Relaxed surfaces of Ga2Be4Ge3SiN10 (P21)

Miller indices refer to the conventional cell with roughly a = 6.0 Å, b = 4.9 Å, c = 13.0 Å, beta = 96.6°. A slab's termination, or an adsorbate's site, needn't be the most stable one. Unless it was free, the lattice is the bulk crystal's, which may come from another functional.

A (10-2) slab (24 Be, 12 Ga, 18 Ge, 60 N and 6 Si atoms), relaxed in r2SCAN:
120
Lattice="4.8777 0 0 0 16.6855 0 0 0 27.8974" pbc="T T F"
N 0.76 4.286 6.848
Be 2.318 4.168 7.212
N 0.756 7.177 7.445
N 2.963 2.693 7.64
Ga 4.789 2.85 7.588
Be 2.342 7.108 7.689
Ge 0.046 5.582 7.901
N 0.747 10.078 7.899
N 3.03 5.581 7.962
Be 2.336 10.013 8.127
Ge 0.036 8.497 8.433
N 3.028 8.487 8.439
N 0.746 13.044 8.411
Be 2.345 12.936 8.574
N 3.028 11.401 8.846
N 0.54 15.876 8.761
Ge 0.039 11.429 8.861
Ga 2.367 15.975 8.884
Si 2.448 2.351 9.233
N 3.151 14.289 9.212
N 0.702 2.382 9.267
Si 0.035 14.318 9.291
Ga 0.017 0.703 9.803
Ge 2.44 5.215 9.758
N 0.564 5.251 9.754
N 2.972 0.782 9.861
Ge 2.426 8.16 10.244
Be 0.026 3.679 10.34
N 0.56 8.191 10.257
N 3.084 3.574 10.357
Ge 2.423 11.098 10.647
N 0.561 11.113 10.677
Be 0.024 6.582 10.792
N 3.109 6.556 10.853
N 0.488 14.046 11.004
Ga 2.419 14.122 11.079
Be 0.02 9.534 11.272
N 3.102 9.51 11.307
N 0.687 0.486 11.582
Be 2.407 0.494 11.604
N 3.126 12.462 11.645
Be 4.862 12.436 11.662
N 0.658 3.408 11.969
Be 2.447 3.378 11.996
Ga 4.876 15.506 12.171
N 2.941 15.569 12.254
N 0.668 6.344 12.424
Be 2.451 6.311 12.466
Ge 0.002 1.812 12.643
N 3.008 1.797 12.612
N 0.653 9.326 12.94
Be 2.462 9.253 12.935
Ge 0.003 4.741 13.072
N 3.005 4.722 13.055
N 0.513 12.135 13.362
Ga 2.44 12.231 13.41
Ge 0.006 7.68 13.518
N 3.007 7.654 13.494
N 0.691 15.319 13.947
Si 2.432 15.281 13.927
N 3.13 10.536 13.951
Si 4.871 10.574 13.97
N 0.568 1.515 14.403
Ge 2.445 1.489 14.38
Ga 0.001 13.623 14.488
N 2.952 13.72 14.535
N 0.566 4.447 14.842
Ge 2.441 4.429 14.825
N 3.092 16.528 14.957
Be 0.023 16.601 14.962
N 0.569 7.372 15.286
Ge 2.441 7.357 15.254
Be 0.012 2.858 15.431
N 3.107 2.825 15.473
N 0.502 10.286 15.643
Ga 2.437 10.349 15.726
Be 0.008 5.791 15.902
N 3.097 5.761 15.928
Be 2.423 13.419 16.235
N 3.126 8.683 16.316
Be 4.846 8.676 16.293
N 0.687 13.392 16.252
N 0.663 16.344 16.59
Be 2.459 16.321 16.625
Ga 4.858 11.732 16.819
N 2.927 11.809 16.894
N 0.67 2.613 17.044
Be 2.462 2.587 17.106
N 3 14.741 17.22
Ge 4.862 14.756 17.251
N 0.645 5.595 17.54
N 2.999 0.978 17.64
Be 2.465 5.49 17.557
Ge 4.865 1.009 17.653
N 0.533 8.388 18.036
N 3.003 3.918 18.143
Ge 0.001 3.954 18.14
Ga 2.456 8.466 18.094
N 3.141 6.787 18.631
Si 2.474 11.536 18.607
Si 0.009 6.818 18.664
N 0.712 11.565 18.685
Ga 4.806 9.88 19.013
Ge 2.478 14.425 19.037
N 2.979 9.978 19.136
N 0.59 14.453 19.052
Be 4.784 12.918 19.323
N 0.589 0.682 19.459
Ge 2.475 0.672 19.464
N 3.185 12.811 19.486
Be 4.775 15.841 19.77
N 0.592 3.588 19.935
Ge 2.484 3.587 19.996
N 3.186 15.777 19.999
Be 4.78 2.061 20.209
Ga 2.35 6.319 20.309
N 0.524 6.476 20.258
N 3.195 1.992 20.452
Be 4.757 5.001 20.686
N 3.199 4.883 21.049

A (10-2) slab (24 Be, 12 Ga, 18 Ge, 60 N and 6 Si atoms), relaxed in r2SCAN with the first 46 atoms held:
120
Lattice="4.8777 0 0 0 16.6855 0 0 0 27.5243" pbc="T T F"
Be 0.009 9.549 11.246
N 3.096 9.522 11.278
N 0.691 0.471 11.608
Be 2.418 0.484 11.608
Be 4.857 12.443 11.651
N 3.13 12.456 11.651
N 0.657 3.405 11.981
Be 2.448 3.378 12.013
Ga 0 15.489 12.188
N 2.949 15.56 12.284
N 0.664 6.351 12.413
Be 2.45 6.328 12.456
N 3.009 1.798 12.634
Ge 0.002 1.803 12.662
N 0.648 9.336 12.905
Be 2.464 9.267 12.905
Ge 0.002 4.745 13.074
N 3.004 4.725 13.054
N 0.516 12.143 13.34
Ga 2.443 12.236 13.401
Ge 0.005 7.694 13.504
N 3.006 7.663 13.479
N 3.133 10.54 13.939
Si 2.436 15.272 13.946
Si 4.874 10.583 13.951
N 0.694 15.315 13.958
N 0.568 1.506 14.418
Ge 2.444 1.475 14.393
Ga 0.004 13.619 14.496
N 2.954 13.711 14.558
N 0.565 4.444 14.844
Ge 2.441 4.424 14.823
N 3.087 16.519 14.992
Be 0.025 16.588 14.993
Ge 2.441 7.366 15.235
N 0.57 7.371 15.264
Be 0.011 2.841 15.442
N 3.102 2.818 15.485
N 0.51 10.294 15.614
Ga 2.439 10.366 15.71
Be 0.009 5.791 15.884
N 3.096 5.764 15.916
N 0.691 13.398 16.246
Be 2.418 13.411 16.247
N 3.13 8.698 16.289
Be 4.857 8.685 16.289
N 0.747 4.258 6.859
N 3.241 16.533 6.892
Be 2.302 4.165 7.218
N 0.746 7.158 7.439
Be 4.644 16.185 7.36
Ga 4.801 2.805 7.595
N 2.971 2.724 7.712
Be 2.332 7.099 7.678
Ge 0.035 5.565 7.903
N 0.743 10.073 7.881
N 3.021 5.568 7.963
Be 2.332 10.016 8.11
Ge 0.029 8.492 8.415
N 3.021 8.482 8.419
N 0.749 13.05 8.399
Ga 2.485 16.057 8.545
Be 2.357 12.96 8.573
N 0.566 15.861 8.695
Ge 0.037 11.43 8.838
N 3.026 11.406 8.827
N 3.151 14.303 9.227
N 0.7 2.35 9.283
Si 2.449 2.31 9.299
Si 0.025 14.29 9.311
N 0.557 5.238 9.754
Ge 2.432 5.21 9.762
N 2.952 0.749 9.916
Ga 4.876 0.688 9.86
N 0.552 8.192 10.239
Ge 2.418 8.166 10.226
N 3.082 3.576 10.376
Be 0.02 3.673 10.354
Ge 2.421 11.115 10.63
N 0.558 11.125 10.655
Be 0.017 6.585 10.784
N 3.102 6.562 10.842
N 0.508 14.068 10.993
Ga 2.446 14.153 11.051
N 0.657 16.341 16.614
Be 2.452 16.316 16.652
Ga 4.865 11.726 16.817
N 2.932 11.811 16.896
N 0.665 2.605 17.022
Be 2.445 2.568 17.095
N 2.995 14.742 17.243
Ge 4.858 14.748 17.264
Be 2.487 5.5 17.52
N 0.676 5.602 17.563
N 2.99 0.99 17.675
Ge 4.861 1.012 17.672
N 0.539 8.408 17.958
N 3.022 3.94 18.097
Ge 0.016 3.96 18.138
Ga 2.466 8.457 18.093
N 3.18 6.751 18.616
Si 2.48 11.529 18.608
Si 0.045 6.851 18.661
N 0.716 11.554 18.685
Ga 4.825 9.854 19.029
N 2.994 9.969 19.125
N 0.581 14.442 19.065
Ge 2.471 14.429 19.058
Be 4.783 12.903 19.329
N 0.569 0.652 19.479
Ge 2.453 0.701 19.503
N 3.183 12.809 19.494
N 0.621 3.436 19.792
Be 4.76 15.825 19.785
Ge 2.425 3.626 19.891
N 3.17 15.796 20.025
Be 4.766 2.048 20.207
Ga 2.284 6.159 20.211
N 0.632 6.903 20.267
N 3.178 2.072 20.481

A (10-1) slab (16 Be, 8 Ga, 12 Ge, 40 N and 4 Si atoms), relaxed in r2SCAN with the first 28 atoms held:
80
Lattice="4.8777 0 0 0 13.7342 0 0 0 25.2876" pbc="T T F"
N 3.13 10.544 10.91
Be 4.857 10.531 10.914
Ge 2.441 6.026 10.973
N 0.565 6.052 10.986
Be 0.009 7.67 11.511
N 3.096 7.656 11.55
N 0.568 3.143 11.577
Ge 2.444 3.105 11.564
Si 2.436 0.235 12.119
N 0.694 0.28 12.116
Be 0.011 4.745 12.09
N 3.102 4.737 12.138
N 0.516 10.819 12.605
Ga 2.443 10.927 12.631
Be 0.025 1.827 12.66
N 3.087 1.762 12.683
N 0.648 8.03 13.144
Be 2.464 7.965 13.167
Ga 0.004 12.599 13.195
N 2.954 12.707 13.222
Be 2.45 5.047 13.736
N 0.664 5.055 13.688
N 3.133 9.512 13.71
Si 4.874 9.557 13.707
N 3.006 6.649 14.249
N 0.657 2.136 14.277
Be 2.448 2.121 14.316
Ge 0.005 6.687 14.262
N 0.549 12.772 6.993
Ga 2.372 12.97 7.131
Ga 4.763 0.689 7.601
N 2.963 0.915 7.566
N 0.747 10.001 7.64
Be 2.347 9.965 7.834
N 3.149 11.435 7.988
Si 0.03 11.495 8.04
N 0.747 7.037 8.14
Be 2.335 7.063 8.38
Ge 0.038 8.637 8.606
N 3.027 8.601 8.605
N 0.745 4.125 8.725
Be 2.339 4.164 8.961
N 0.699 1.25 9.209
Be 2.421 1.278 9.159
Ge 0.04 5.729 9.173
N 3.03 5.715 9.172
N 0.497 11.834 9.745
N 3.024 2.844 9.774
Ge 0.02 2.855 9.791
Ga 2.436 11.93 9.8
Ge 2.42 8.936 10.402
N 0.558 8.952 10.42
Ga 0.008 13.6 10.374
N 2.953 13.681 10.46
N 2.991 3.728 14.806
Ge 4.856 3.762 14.811
N 0.681 12.946 14.945
Be 2.41 13.012 14.864
N 2.997 0.836 15.412
Ge 4.869 0.841 15.43
N 0.523 9.817 15.38
Ga 2.457 9.853 15.516
N 0.599 6.979 16.057
Ge 2.492 7.011 16.089
Ga 0.016 11.533 16.124
N 2.969 11.644 16.082
Be 4.748 8.505 16.278
N 0.587 4.093 16.615
Ge 2.471 4.095 16.616
N 3.197 8.571 16.625
Be 4.778 5.642 16.845
N 3.193 5.67 17.083
N 0.588 1.222 17.228
Ge 2.474 1.221 17.217
Be 4.778 2.767 17.426
Si 2.339 12.272 17.527
N 3.189 2.799 17.673
N 0.728 12.12 17.799
Be 4.816 13.548 18.007
N 3.2 13.547 18.177

A (20-3) slab (32 Be, 16 Ga, 24 Ge, 80 N and 8 Si atoms), relaxed in r2SCAN with the first 80 atoms held:
160
Lattice="4.8777 0 0 0 29.9739 0 0 0 25.2675" pbc="T T F"
N 3.13 9.673 10.437
Be 4.857 9.66 10.439
N 3.004 18.737 10.437
Ge 0.005 21.739 10.422
N 3.006 21.705 10.403
N 3.133 24.618 10.412
Si 4.874 24.663 10.417
N 3.087 0.714 10.527
Be 0.025 0.782 10.517
Be 0.011 3.756 10.506
Be 0.009 6.738 10.487
N 3.096 6.716 10.522
Ga 0 12.752 10.498
Ge 0.002 15.79 10.502
N 3.009 15.78 10.475
Ge 0.002 18.76 10.454
Ga 0.004 27.747 10.486
N 2.954 27.847 10.532
N 3.102 3.739 10.552
N 2.949 12.838 10.581
N 0.664 3.76 12.134
N 0.51 24.635 12.104
N 0.657 0.782 12.163
Be 2.448 0.761 12.199
Be 2.45 3.743 12.18
Be 2.464 6.716 12.169
N 0.648 6.785 12.158
N 0.516 9.625 12.153
Ga 2.443 9.726 12.2
N 0.565 18.736 12.249
Ge 2.441 18.713 12.232
N 0.57 21.693 12.211
Ge 2.441 21.683 12.183
Ga 2.439 24.721 12.188
N 0.691 27.799 12.249
Be 2.418 27.812 12.247
Si 2.436 12.81 12.268
N 0.694 12.854 12.274
Ge 2.444 15.733 12.263
N 0.568 15.768 12.283
Ge 0.002 2.275 13.036
N 3.004 2.252 13.019
N 3.006 5.22 12.984
Ge 0.005 5.255 13.004
N 3.133 8.134 12.994
Si 4.874 8.178 12.999
Be 4.857 23.149 13.02
N 3.13 23.163 13.019
Ga 0.004 11.262 13.068
N 2.954 11.363 13.114
N 3.087 14.203 13.109
Be 0.025 14.272 13.099
Be 0.011 17.245 13.088
N 3.102 17.228 13.134
Be 0.009 20.227 13.069
N 3.096 20.206 13.104
Ga 0 26.241 13.079
Ge 0.002 29.279 13.084
N 3.009 29.269 13.057
N 2.949 26.327 13.163
N 0.51 8.15 14.686
N 0.657 14.272 14.745
N 0.664 17.249 14.716
N 0.648 20.274 14.74
N 0.516 23.114 14.735
Ge 2.441 2.228 14.814
N 0.565 2.251 14.831
N 0.57 5.208 14.793
Ge 2.441 5.198 14.765
Ga 2.439 8.236 14.77
N 0.691 11.315 14.831
Be 2.418 11.328 14.829
Be 2.448 14.25 14.781
Be 2.45 17.232 14.762
Be 2.464 20.206 14.751
Ga 2.443 23.215 14.782
Ge 2.444 29.223 14.845
N 0.694 26.344 14.856
Si 2.436 26.299 14.85
N 0.568 29.257 14.865
N 0.752 0.836 6.982
N 0.54 12.593 7.013
N 0.749 3.79 7.097
N 0.74 6.734 7.084
N 0.741 9.746 7.126
Ga 2.364 12.76 7.181
Be 2.335 3.764 7.343
Be 2.329 6.71 7.319
Be 2.341 9.672 7.307
Be 2.311 0.779 7.353
N 3.142 11.091 7.733
Ge 0.04 2.292 7.81
Ge 0.032 8.224 7.82
N 3.022 8.191 7.812
Si 0.024 11.138 7.796
N 3.024 2.295 7.857
N 3.02 5.245 7.859
Ge 0.028 5.256 7.857
Ga 4.752 14.094 7.927
N 2.952 14.326 7.934
Ga 4.778 29.514 7.941
N 2.951 29.353 8.011
N 0.493 11.151 9.536
Ge 2.418 8.187 9.637
Ga 2.432 11.237 9.604
N 0.687 14.338 9.614
Be 2.41 14.363 9.568
N 0.514 26.11 9.647
Si 2.44 29.298 9.64
Ge 2.435 2.24 9.69
N 0.559 2.257 9.69
N 0.551 5.245 9.706
Ge 2.417 5.22 9.694
N 0.556 8.202 9.662
N 0.714 17.263 9.707
N 0.709 20.244 9.668
N 0.71 23.27 9.722
N 0.692 29.313 9.677
Ga 2.341 26.234 9.776
Be 2.309 17.239 9.925
Be 2.298 20.211 9.89
Be 2.309 23.192 9.912
Be 4.734 3.748 15.338
Be 4.702 6.674 15.302
Be 4.736 0.782 15.377
Be 4.747 27.776 15.356
Ga 4.78 24.733 15.491
N 3.149 27.688 15.546
N 3.147 0.739 15.599
N 3.148 3.715 15.552
N 3.141 6.678 15.565
N 2.999 12.788 15.629
Ge 4.868 12.795 15.639
N 2.992 15.744 15.568
Ge 4.858 15.77 15.576
N 2.998 18.731 15.577
Ge 4.874 18.753 15.577
N 3.132 21.646 15.588
Si 0.001 21.669 15.625
N 2.952 24.848 15.621
Ga 0.018 9.696 15.732
N 2.969 9.829 15.728
Si 2.335 10.142 17.275
Ga 2.34 21.466 17.325
N 0.513 21.618 17.254
N 0.586 15.764 17.411
Ge 2.47 15.764 17.414
N 0.587 18.706 17.409
N 0.722 9.945 17.492
N 0.587 12.831 17.479
Ge 2.474 12.832 17.47
Ge 2.48 18.718 17.457
Be 4.778 17.246 17.928
Be 4.751 20.224 17.914
Be 4.813 11.304 17.979
Be 4.778 14.31 17.963
N 3.197 11.268 18.157
N 3.189 14.298 18.215
N 3.192 17.223 18.176
N 3.192 20.17 18.286

A (10-3) slab (24 Be, 12 Ga, 18 Ge, 60 N and 6 Si atoms), relaxed in r2SCAN with the first 48 atoms held:
120
Lattice="4.8777 0 0 0 20.9633 0 0 0 26.104" pbc="T T F"
N 3.004 20.052 10.927
N 0.51 8.645 10.964
Ge 0.002 20.067 10.951
Ga 2.439 8.693 11.074
N 3.13 6.939 11.27
Be 4.857 6.926 11.267
N 0.568 16.611 11.546
Ge 2.444 16.586 11.515
N 3.087 14.852 11.735
N 0.648 3.618 11.802
Be 2.464 3.551 11.787
Be 0.025 14.919 11.751
Ge 0.005 1.884 12.023
N 3.006 1.859 11.992
N 0.691 11.532 12.268
Be 2.418 11.544 12.271
Ga 0 9.777 12.464
N 2.949 9.826 12.573
N 0.565 19.382 12.611
Ge 2.441 19.367 12.586
N 0.516 6.26 12.847
Be 0.011 17.686 12.839
Ga 2.443 6.336 12.928
N 3.102 17.654 12.876
N 3.133 4.563 13.077
Si 4.874 4.603 13.099
N 0.657 14.311 13.281
Be 2.448 14.278 13.306
Ge 2.441 1.181 13.639
Ge 0.002 12.598 13.591
N 3.009 12.599 13.561
N 0.57 1.18 13.668
N 3.096 20.431 13.948
Be 0.009 20.465 13.923
Si 2.436 9.176 14.131
N 0.694 9.216 14.152
Ga 0.004 7.443 14.301
N 2.954 7.519 14.382
N 0.664 17.088 14.353
Be 2.45 17.056 14.39
Ge 0.002 15.376 14.643
N 3.004 15.361 14.618
N 0.51 3.954 14.656
Ga 2.439 4.002 14.765
N 3.13 2.247 14.962
Be 4.857 2.235 14.958
N 0.568 11.92 15.237
Ge 2.444 11.895 15.206
N 0.765 5.445 7.049
N 3.061 3.864 7.329
Be 2.363 5.356 7.292
Ge 4.814 3.919 7.478
N 0.753 8.258 8.21
Ge 0.035 6.604 8.305
N 3.028 6.576 8.285
Be 2.354 8.126 8.371
N 0.76 16.307 8.489
Be 2.319 16.11 8.808
Ge 2.501 2.917 8.874
N 0.622 2.988 8.865
N 2.96 14.567 8.894
Ga 4.786 14.747 8.892
N 3.189 1.34 9.216
N 0.547 10.934 9.202
N 3.16 9.287 9.295
Be 4.749 1.539 9.37
Si 0.044 9.305 9.372
Ga 2.373 11.012 9.353
N 0.743 19.011 9.683
Ge 0.045 17.347 9.802
N 3.027 17.324 9.837
Be 2.336 18.887 9.89
N 0.56 5.846 9.982
Ge 2.434 5.824 9.977
N 3.094 4.14 10.25
Be 4.855 4.224 10.301
N 0.705 13.91 10.422
Si 2.451 13.901 10.383
Be 2.465 0.759 10.603
Ga 0.024 12.158 10.585
N 2.979 12.223 10.65
N 0.674 0.823 10.661
N 3.094 10.153 15.419
Be 0.038 10.252 15.54
Be 2.465 19.79 15.47
N 0.647 19.898 15.484
N 3.001 18.132 15.71
Ge 4.877 18.16 15.707
Be 2.383 6.819 15.9
N 0.671 6.849 15.992
Ga 4.867 5.108 16.147
N 2.924 5.152 16.258
Be 4.772 13.087 16.274
Ge 2.48 14.646 16.316
N 0.59 14.662 16.325
N 3.176 12.973 16.469
N 0.54 1.547 16.569
Ga 2.462 1.605 16.635
Be 2.302 9.46 16.757
Si 0.013 20.834 16.842
N 3.145 20.825 16.807
N 0.742 9.674 16.94
N 3.058 8.034 17.312
Ge 0.059 8.101 17.319
Be 4.781 15.858 17.341
N 0.592 17.415 17.387
Ge 2.486 17.392 17.44
N 3.195 15.735 17.564
Si 2.47 4.447 17.843
Ga 4.812 2.75 17.867
N 0.714 4.463 17.931
N 2.987 2.833 18.02
Ga 2.351 19.992 18.339
N 0.525 20.171 18.33
Be 4.759 18.629 18.422
Ge 2.366 7.075 18.675
Be 4.81 5.66 18.835
N 3.201 18.435 18.751
N 0.616 7.16 18.867
N 3.199 5.526 19.002
